Relaxed structures from a DFT study of N at the coincidence interface of Mo(110) with β-Si3N4(0001)

They can include metastable forms and reference structures, such as a clean host or a free molecule. Learned potentials proposed many of the starting structures, and made any amorphous part.

A slab (Mo90N65Si48), relaxed in r2SCAN with the first 43 atoms held:
203
Lattice="0 7.7175 0 -13.6428 0 0 0 0 36.51" pbc="T T F"
N -2.222 1.028 15.489
N -11.529 1.501 15.456
N -6.637 1.457 15.515
Si -1.19 2.458 15.539
N -9.056 4.964 15.523
N -4.761 5.199 15.489
N -13.46 5.405 15.544
Si -8.401 1.648 15.637
Si -4.013 3.615 15.604
N -2.261 3.849 15.639
Si -1.586 5.47 15.646
Si -10.848 7.625 15.613
Si -7.99 6.339 15.655
N -9.079 0.025 15.752
Si -12.052 2.371 16.849
Si -2.784 0.249 16.934
Si -5.623 1.343 16.92
N -0.108 2.521 16.851
Si -5.175 6.053 16.932
N -4.514 7.683 16.855
N -8.998 2.539 17.006
N -4.45 2.666 16.996
N -11.335 4.028 17.02
Si -9.538 4.213 17.011
Si -12.49 5.491 16.966
N -6.906 6.341 17.044
N -11.491 6.929 17.059
N -2.11 6.243 17.164
Mo -10.009 7.399 18.808
Mo -0.08 2.378 18.908
Mo -10.734 2.497 18.911
Mo -8.019 2.453 18.875
Mo -2.741 2.455 18.899
Mo -0.84 5.131 18.929
Mo -3.559 5.167 18.913
Mo -12.633 7.645 18.93
Mo -7.268 7.608 18.887
Mo -5.392 2.706 18.978
Mo -6.336 5.132 18.998
Mo -1.684 7.586 19.049
Mo -4.545 7.692 19.109
Mo -11.815 4.852 19.179
Mo -9.018 5.067 19.243
N -2.363 4.244 6.62
N -9.1 0.045 6.715
N -2.053 7.691 6.694
N -11.547 1.459 6.889
N -6.644 1.483 6.899
N -9.165 4.96 6.915
N -4.969 5.293 6.874
Si -10.791 0.072 7.145
Si -8.222 1.502 7.147
Si -3.993 4.043 7.108
N -0.079 5.206 7.15
Si -1.656 6.11 7.055
Si -8.286 6.278 7.158
Si -0.918 3.731 7.289
Si -2.848 0.058 8.23
Si -5.604 1.476 8.223
Si -12.09 2.287 8.241
N -4.615 0.046 8.263
N -0.239 2.561 8.295
N -4.425 2.84 8.276
N -11.42 3.914 8.267
Si -9.65 4.096 8.271
Si -5.343 6.153 8.252
N -8.94 2.463 8.367
Si -12.458 5.312 8.377
N -7.115 6.391 8.388
N -11.382 6.716 8.353
N -2.304 6.177 8.649
N -2.278 0.975 9.693
Si -1.26 2.367 9.749
N -9.128 0.043 9.772
N -11.674 1.441 9.755
N -6.591 1.53 9.76
Si -8.352 1.66 9.828
Si -4.051 3.688 9.782
N -2.256 3.807 9.758
N -9.135 4.897 9.793
N -4.886 5.247 9.762
Si -8.088 6.315 9.847
Si -10.896 7.585 9.836
N -13.421 5.364 9.856
Si -1.565 5.424 9.926
N -4.573 -0.001 11.194
Si -2.81 0.172 11.173
Si -5.605 1.431 11.193
Si -12.133 2.29 11.194
N -0.253 2.405 11.187
N -4.527 2.828 11.219
N -11.401 3.893 11.236
Si -9.639 4.078 11.238
Si -5.307 6.111 11.202
N -8.873 2.487 11.26
Si -12.433 5.318 11.275
N -7.078 6.315 11.261
N -2.063 6.298 11.332
N -11.371 6.731 11.27
N -2.287 1.02 12.624
N -11.608 1.452 12.633
N -6.599 1.47 12.648
Si -1.238 2.435 12.639
N -4.822 5.248 12.647
N -9.09 0.037 12.729
Si -8.36 1.644 12.707
Si -4.035 3.667 12.674
N -2.272 3.858 12.689
N -9.111 4.918 12.678
N -13.426 5.346 12.714
Si -8.049 6.328 12.721
Si -10.847 7.582 12.709
Si -1.559 5.467 12.754
Si -2.805 0.192 14.073
Si -5.609 1.425 14.085
Si -12.104 2.325 14.051
N -0.225 2.447 14.061
N -8.861 2.486 14.149
N -4.523 2.809 14.115
N -11.38 3.932 14.148
Si -9.606 4.089 14.129
Si -12.422 5.352 14.134
Si -5.284 6.101 14.091
N -4.565 7.717 14.107
N -7.044 6.316 14.152
N -2.079 6.306 14.182
N -11.358 6.759 14.163
Mo -11.74 1.156 21.086
Mo -9.005 1.2 21.11
Mo -1.756 3.775 21.104
Mo -13.567 6.316 21.148
Mo -6.292 1.24 21.18
Mo -3.561 1.245 21.158
Mo -0.845 1.193 21.209
Mo -12.667 3.709 21.195
Mo -7.19 3.768 21.233
Mo -4.472 3.813 21.183
Mo -10.841 6.346 21.193
Mo -2.658 6.338 21.18
Mo -8.092 6.413 21.231
Mo -5.402 6.359 21.186
Mo -9.903 3.725 21.252
Mo -13.571 2.463 23.396
Mo -10.836 2.466 23.407
Mo -8.103 2.48 23.417
Mo -5.371 2.49 23.402
Mo -2.651 2.496 23.402
Mo -0.831 5.049 23.396
Mo -11.755 5.051 23.413
Mo -9.027 5.061 23.431
Mo -6.294 5.057 23.415
Mo -3.562 5.064 23.398
Mo -12.653 7.616 23.412
Mo -9.941 7.634 23.4
Mo -7.204 7.641 23.4
Mo -4.469 7.639 23.41
Mo -1.745 7.628 23.387
Mo -11.748 1.192 25.624
Mo -9.026 1.194 25.649
Mo -6.29 1.2 25.634
Mo -3.558 1.201 25.623
Mo -0.83 1.204 25.631
Mo -12.657 3.763 25.633
Mo -9.932 3.767 25.639
Mo -7.202 3.769 25.639
Mo -4.468 3.774 25.637
Mo -1.743 3.773 25.621
Mo -13.568 6.342 25.636
Mo -10.836 6.343 25.643
Mo -8.107 6.342 25.638
Mo -5.38 6.349 25.633
Mo -2.647 6.347 25.63
Mo -13.573 2.468 27.845
Mo -10.848 2.478 27.895
Mo -8.106 2.479 27.874
Mo -5.377 2.478 27.87
Mo -2.647 2.486 27.869
Mo -11.747 5.052 27.877
Mo -9.017 5.058 27.893
Mo -6.286 5.052 27.871
Mo -3.564 5.059 27.863
Mo -0.831 5.052 27.885
Mo -12.647 7.631 27.893
Mo -9.913 7.631 27.853
Mo -7.199 7.622 27.875
Mo -4.468 7.627 27.87
Mo -1.746 7.629 27.867
Mo -11.751 1.199 29.994
Mo -9.013 1.169 30.005
Mo -6.282 1.181 29.998
Mo -3.558 1.201 29.997
Mo -0.826 1.221 30.005
Mo -9.836 3.703 30.006
Mo -7.185 3.751 30.012
Mo -4.478 3.77 30.001
Mo -1.746 3.781 29.977
Mo -8.099 6.329 30.011
Mo -5.373 6.332 30
Mo -2.665 6.354 30.011
Mo -12.642 3.809 30.079
Mo -10.854 6.31 30.084
Mo -0.006 6.396 30.066
N -12.206 5.388 31.15

A slab (Mo90N65Si48), relaxed in r2SCAN with the first 43 atoms held:
203
Lattice="0 7.7175 0 -13.6428 0 0 0 0 36.51" pbc="T T F"
N -2.222 1.028 15.489
N -11.529 1.501 15.456
N -6.637 1.457 15.515
Si -1.19 2.458 15.539
N -9.056 4.964 15.523
N -4.761 5.199 15.489
N -13.46 5.405 15.544
Si -8.401 1.648 15.637
Si -4.013 3.615 15.604
N -2.261 3.849 15.639
Si -1.586 5.47 15.646
Si -10.848 7.625 15.613
Si -7.99 6.339 15.655
N -9.079 0.025 15.752
Si -12.052 2.371 16.849
Si -2.784 0.249 16.934
Si -5.623 1.343 16.92
N -0.108 2.521 16.851
Si -5.175 6.053 16.932
N -4.514 7.683 16.855
N -8.998 2.539 17.006
N -4.45 2.666 16.996
N -11.335 4.028 17.02
Si -9.538 4.213 17.011
Si -12.49 5.491 16.966
N -6.906 6.341 17.044
N -11.491 6.929 17.059
N -2.11 6.243 17.164
Mo -10.009 7.399 18.808
Mo -0.08 2.378 18.908
Mo -10.734 2.497 18.911
Mo -8.019 2.453 18.875
Mo -2.741 2.455 18.899
Mo -0.84 5.131 18.929
Mo -3.559 5.167 18.913
Mo -12.633 7.645 18.93
Mo -7.268 7.608 18.887
Mo -5.392 2.706 18.978
Mo -6.336 5.132 18.998
Mo -1.684 7.586 19.049
Mo -4.545 7.692 19.109
Mo -11.815 4.852 19.179
Mo -9.018 5.067 19.243
N -2.41 3.797 6.497
N -9.097 0.029 6.712
N -1.874 0.227 6.807
N -11.557 1.437 6.894
N -6.639 1.445 6.903
N -9.15 4.947 6.907
N -4.886 5.223 6.893
Si -10.786 0.058 7.144
Si -8.217 1.483 7.145
Si -3.952 3.921 7.079
N -0.085 5.213 7.129
Si -8.269 6.264 7.15
Si -1.349 6.43 7.173
Si -0.991 3.717 7.252
N -4.593 0.026 8.236
Si -5.609 1.452 8.236
Si -12.099 2.283 8.239
Si -5.3 6.111 8.23
Si -2.848 0.129 8.268
N -0.216 2.624 8.312
N -4.469 2.807 8.322
N -11.399 3.898 8.256
Si -9.631 4.082 8.262
N -11.386 6.698 8.349
N -8.932 2.447 8.363
Si -12.44 5.278 8.379
N -7.087 6.366 8.372
N -2.232 6.222 8.601
N -2.276 1.004 9.721
Si -1.246 2.4 9.744
N -2.27 3.823 9.748
N -9.124 0.024 9.76
N -11.675 1.431 9.753
N -6.596 1.494 9.769
Si -8.353 1.641 9.827
Si -4.067 3.679 9.782
N -9.121 4.884 9.785
N -4.856 5.258 9.765
N -13.418 5.353 9.848
Si -8.07 6.301 9.832
Si -10.895 7.574 9.832
Si -1.564 5.426 9.913
N -4.567 0.004 11.194
Si -2.807 0.184 11.187
Si -5.607 1.429 11.198
Si -12.131 2.286 11.191
N -0.251 2.417 11.191
N -4.536 2.831 11.228
N -11.396 3.889 11.229
Si -9.633 4.071 11.231
Si -5.297 6.114 11.199
N -8.873 2.476 11.256
Si -12.431 5.311 11.272
N -7.071 6.307 11.255
N -2.059 6.304 11.317
N -11.37 6.725 11.268
N -2.283 1.023 12.634
N -11.609 1.448 12.632
Si -1.235 2.44 12.641
N -4.816 5.254 12.648
N -9.089 0.031 12.725
N -6.601 1.466 12.653
Si -8.361 1.639 12.706
Si -4.037 3.67 12.676
N -2.273 3.861 12.685
N -9.106 4.912 12.673
N -13.426 5.346 12.71
Si -1.559 5.468 12.746
Si -8.046 6.323 12.715
Si -10.846 7.578 12.706
Si -12.103 2.324 14.05
N -4.564 0 14.108
Si -2.804 0.191 14.077
Si -5.608 1.426 14.087
N -0.224 2.45 14.062
N -8.862 2.483 14.147
N -4.523 2.81 14.117
N -11.38 3.932 14.144
Si -9.604 4.088 14.126
Si -12.423 5.352 14.132
Si -5.284 6.102 14.091
N -7.044 6.314 14.151
N -2.077 6.306 14.178
N -11.357 6.758 14.162
Mo -11.743 1.157 21.084
Mo -9.007 1.2 21.111
Mo -1.757 3.775 21.104
Mo -13.569 6.317 21.148
Mo -6.294 1.242 21.182
Mo -3.562 1.245 21.16
Mo -0.846 1.193 21.209
Mo -12.669 3.71 21.195
Mo -7.19 3.769 21.231
Mo -4.472 3.814 21.185
Mo -10.843 6.345 21.191
Mo -2.66 6.339 21.18
Mo -8.093 6.413 21.228
Mo -5.404 6.359 21.184
Mo -9.903 3.724 21.252
Mo -13.572 2.463 23.396
Mo -10.841 2.466 23.404
Mo -8.105 2.478 23.417
Mo -5.373 2.491 23.404
Mo -2.654 2.497 23.404
Mo -0.837 5.048 23.399
Mo -11.76 5.052 23.41
Mo -9.031 5.063 23.43
Mo -6.299 5.058 23.415
Mo -3.565 5.063 23.395
Mo -12.655 7.617 23.409
Mo -9.942 7.638 23.393
Mo -7.206 7.641 23.395
Mo -4.471 7.639 23.412
Mo -1.747 7.631 23.393
Mo -11.757 1.193 25.633
Mo -9.027 1.195 25.639
Mo -6.293 1.203 25.636
Mo -3.564 1.205 25.622
Mo -0.836 1.195 25.625
Mo -12.659 3.768 25.633
Mo -9.931 3.763 25.627
Mo -7.203 3.77 25.638
Mo -4.471 3.779 25.638
Mo -1.744 3.771 25.633
Mo -13.571 6.341 25.625
Mo -10.85 6.34 25.649
Mo -8.116 6.345 25.639
Mo -2.652 6.35 25.639
Mo -5.383 6.353 25.632
Mo -11.736 5.058 27.849
Mo -1.756 7.614 27.847
Mo -13.57 2.48 27.874
Mo -10.844 2.486 27.891
Mo -8.114 2.482 27.869
Mo -5.385 2.488 27.867
Mo -2.654 2.478 27.883
Mo -9.023 5.052 27.876
Mo -6.292 5.057 27.872
Mo -3.568 5.057 27.867
Mo -0.827 5.058 27.892
Mo -12.672 7.623 27.89
Mo -9.933 7.626 27.872
Mo -7.205 7.628 27.872
Mo -4.475 7.632 27.872
Mo -11.662 1.132 30.008
Mo -9.017 1.181 30.013
Mo -6.307 1.195 30.001
Mo -3.572 1.212 29.983
Mo -9.926 3.756 30.011
Mo -7.197 3.761 30
Mo -4.487 3.782 30.012
Mo -13.573 6.342 29.992
Mo -10.838 6.314 30.006
Mo -8.112 6.327 29.998
Mo -5.384 6.347 29.995
Mo -2.651 6.369 30.002
Mo -0.824 1.237 30.075
Mo -12.676 3.74 30.081
Mo -1.823 3.828 30.063
N -0.382 2.811 31.147

A slab (Mo90N65Si48), relaxed in r2SCAN with the first 43 atoms held:
203
Lattice="0 7.7175 0 -13.6428 0 0 0 0 36.51" pbc="T T F"
N -2.222 1.028 15.489
N -11.529 1.501 15.456
N -6.637 1.457 15.515
Si -1.19 2.458 15.539
N -9.056 4.964 15.523
N -4.761 5.199 15.489
N -13.46 5.405 15.544
Si -8.401 1.648 15.637
Si -4.013 3.615 15.604
N -2.261 3.849 15.639
Si -1.586 5.47 15.646
Si -10.848 7.625 15.613
Si -7.99 6.339 15.655
N -9.079 0.025 15.752
Si -12.052 2.371 16.849
Si -2.784 0.249 16.934
Si -5.623 1.343 16.92
N -0.108 2.521 16.851
Si -5.175 6.053 16.932
N -4.514 7.683 16.855
N -8.998 2.539 17.006
N -4.45 2.666 16.996
N -11.335 4.028 17.02
Si -9.538 4.213 17.011
Si -12.49 5.491 16.966
N -6.906 6.341 17.044
N -11.491 6.929 17.059
N -2.11 6.243 17.164
Mo -10.009 7.399 18.808
Mo -0.08 2.378 18.908
Mo -10.734 2.497 18.911
Mo -8.019 2.453 18.875
Mo -2.741 2.455 18.899
Mo -0.84 5.131 18.929
Mo -3.559 5.167 18.913
Mo -12.633 7.645 18.93
Mo -7.268 7.608 18.887
Mo -5.392 2.706 18.978
Mo -6.336 5.132 18.998
Mo -1.684 7.586 19.049
Mo -4.545 7.692 19.109
Mo -11.815 4.852 19.179
Mo -9.018 5.067 19.243
N -3.106 1.584 5.922
N -2.687 0.863 6.7
N -2.401 4.133 6.656
Si -1.63 5.935 6.667
N -9.12 7.714 6.703
N -11.571 1.41 6.888
N -6.675 1.448 6.9
N -9.19 4.902 6.905
N -4.974 5.227 6.862
Si -4.056 3.894 6.981
Si -10.811 0.025 7.137
Si -8.256 1.453 7.149
Si -8.316 6.222 7.144
N -0.117 5.025 7.245
Si -1.116 3.716 7.648
Si -5.679 1.473 8.249
Si -12.118 2.234 8.243
Si -5.379 6.086 8.22
N -4.693 0.01 8.289
N -4.484 2.803 8.297
N -11.427 3.854 8.286
Si -9.67 4.049 8.272
N -11.386 6.666 8.341
Si -3 0.183 8.438
N -8.959 2.419 8.367
N -0.26 2.427 8.363
Si -12.462 5.25 8.36
N -7.137 6.339 8.368
N -2.085 6.477 8.385
N -2.155 3.902 9.499
Si -4.06 3.702 9.725
N -4.843 5.272 9.741
N -9.136 0.009 9.761
N -2.37 1.076 9.806
N -11.678 1.404 9.764
N -6.621 1.52 9.778
Si -8.386 1.629 9.837
Si -1.216 2.367 9.815
N -9.141 4.865 9.784
Si -1.497 5.606 9.767
Si -8.101 6.283 9.837
Si -10.906 7.548 9.83
N -13.395 5.402 9.853
N -4.59 0.013 11.201
Si -5.614 1.456 11.197
Si -12.115 2.272 11.201
N -0.248 2.4 11.229
N -4.503 2.853 11.184
N -11.409 3.882 11.228
Si -9.647 4.065 11.239
Si -5.312 6.116 11.197
N -7.078 6.292 11.242
N -2.06 6.329 11.245
Si -2.845 0.197 11.252
N -8.893 2.469 11.26
Si -12.426 5.316 11.279
N -11.356 6.713 11.276
N -11.605 1.442 12.638
N -6.595 1.494 12.646
N -2.272 3.868 12.615
N -4.814 5.261 12.634
N -9.08 0.03 12.719
N -2.292 1.029 12.663
Si -8.363 1.642 12.712
Si -1.238 2.442 12.668
Si -4.036 3.681 12.661
N -9.11 4.909 12.67
N -13.431 5.354 12.701
Si -1.555 5.478 12.701
Si -8.048 6.316 12.717
Si -10.838 7.573 12.713
N -4.567 0.001 14.102
Si -2.809 0.182 14.101
Si -5.608 1.433 14.093
Si -12.098 2.324 14.058
N -8.865 2.485 14.144
N -0.224 2.456 14.065
N -4.516 2.817 14.097
N -11.384 3.934 14.133
Si -9.607 4.091 14.134
Si -12.428 5.355 14.137
Si -5.285 6.101 14.097
N -7.043 6.311 14.141
N -2.08 6.296 14.147
N -11.356 6.755 14.158
Mo -11.741 1.159 21.086
Mo -9.004 1.204 21.108
Mo -1.758 3.777 21.105
Mo -13.568 6.318 21.148
Mo -6.293 1.242 21.184
Mo -3.562 1.246 21.161
Mo -0.847 1.193 21.206
Mo -12.669 3.71 21.192
Mo -7.19 3.771 21.231
Mo -4.474 3.815 21.183
Mo -10.84 6.349 21.189
Mo -2.662 6.339 21.18
Mo -8.093 6.415 21.232
Mo -5.404 6.362 21.187
Mo -9.903 3.727 21.253
Mo -13.573 2.466 23.394
Mo -10.839 2.47 23.404
Mo -8.106 2.481 23.421
Mo -5.372 2.494 23.407
Mo -2.655 2.499 23.402
Mo -11.759 5.056 23.41
Mo -9.029 5.065 23.43
Mo -6.299 5.06 23.419
Mo -3.564 5.068 23.401
Mo -0.835 5.052 23.394
Mo -12.654 7.62 23.406
Mo -9.943 7.638 23.399
Mo -7.205 7.644 23.4
Mo -4.472 7.641 23.414
Mo -1.747 7.633 23.391
Mo -11.753 1.197 25.629
Mo -9.022 1.202 25.642
Mo -6.293 1.207 25.641
Mo -3.561 1.205 25.629
Mo -0.835 1.202 25.624
Mo -12.66 3.771 25.631
Mo -9.934 3.771 25.634
Mo -7.201 3.776 25.643
Mo -4.472 3.779 25.641
Mo -1.744 3.773 25.627
Mo -13.573 6.345 25.629
Mo -10.842 6.347 25.643
Mo -2.652 6.347 25.633
Mo -8.115 6.352 25.645
Mo -5.382 6.355 25.639
Mo -13.571 2.487 27.87
Mo -10.843 2.49 27.879
Mo -8.116 2.489 27.879
Mo -5.381 2.488 27.878
Mo -2.653 2.487 27.873
Mo -11.753 5.06 27.873
Mo -9.022 5.064 27.882
Mo -6.293 5.061 27.88
Mo -3.564 5.06 27.874
Mo -0.836 5.06 27.875
Mo -12.663 7.634 27.875
Mo -9.936 7.633 27.878
Mo -7.203 7.636 27.881
Mo -4.474 7.632 27.877
Mo -1.747 7.633 27.874
Mo -11.756 1.203 30.003
Mo -9.025 1.205 30.005
Mo -6.293 1.201 30.003
Mo -3.561 1.204 30.005
Mo -0.836 1.204 30.003
Mo -12.66 3.776 30.005
Mo -9.936 3.774 30.005
Mo -7.201 3.776 30.004
Mo -4.469 3.776 30.003
Mo -1.742 3.776 29.999
Mo -13.572 6.347 30.002
Mo -10.843 6.35 30.006
Mo -8.116 6.346 30.005
Mo -5.383 6.348 30.004
Mo -2.654 6.349 30.001
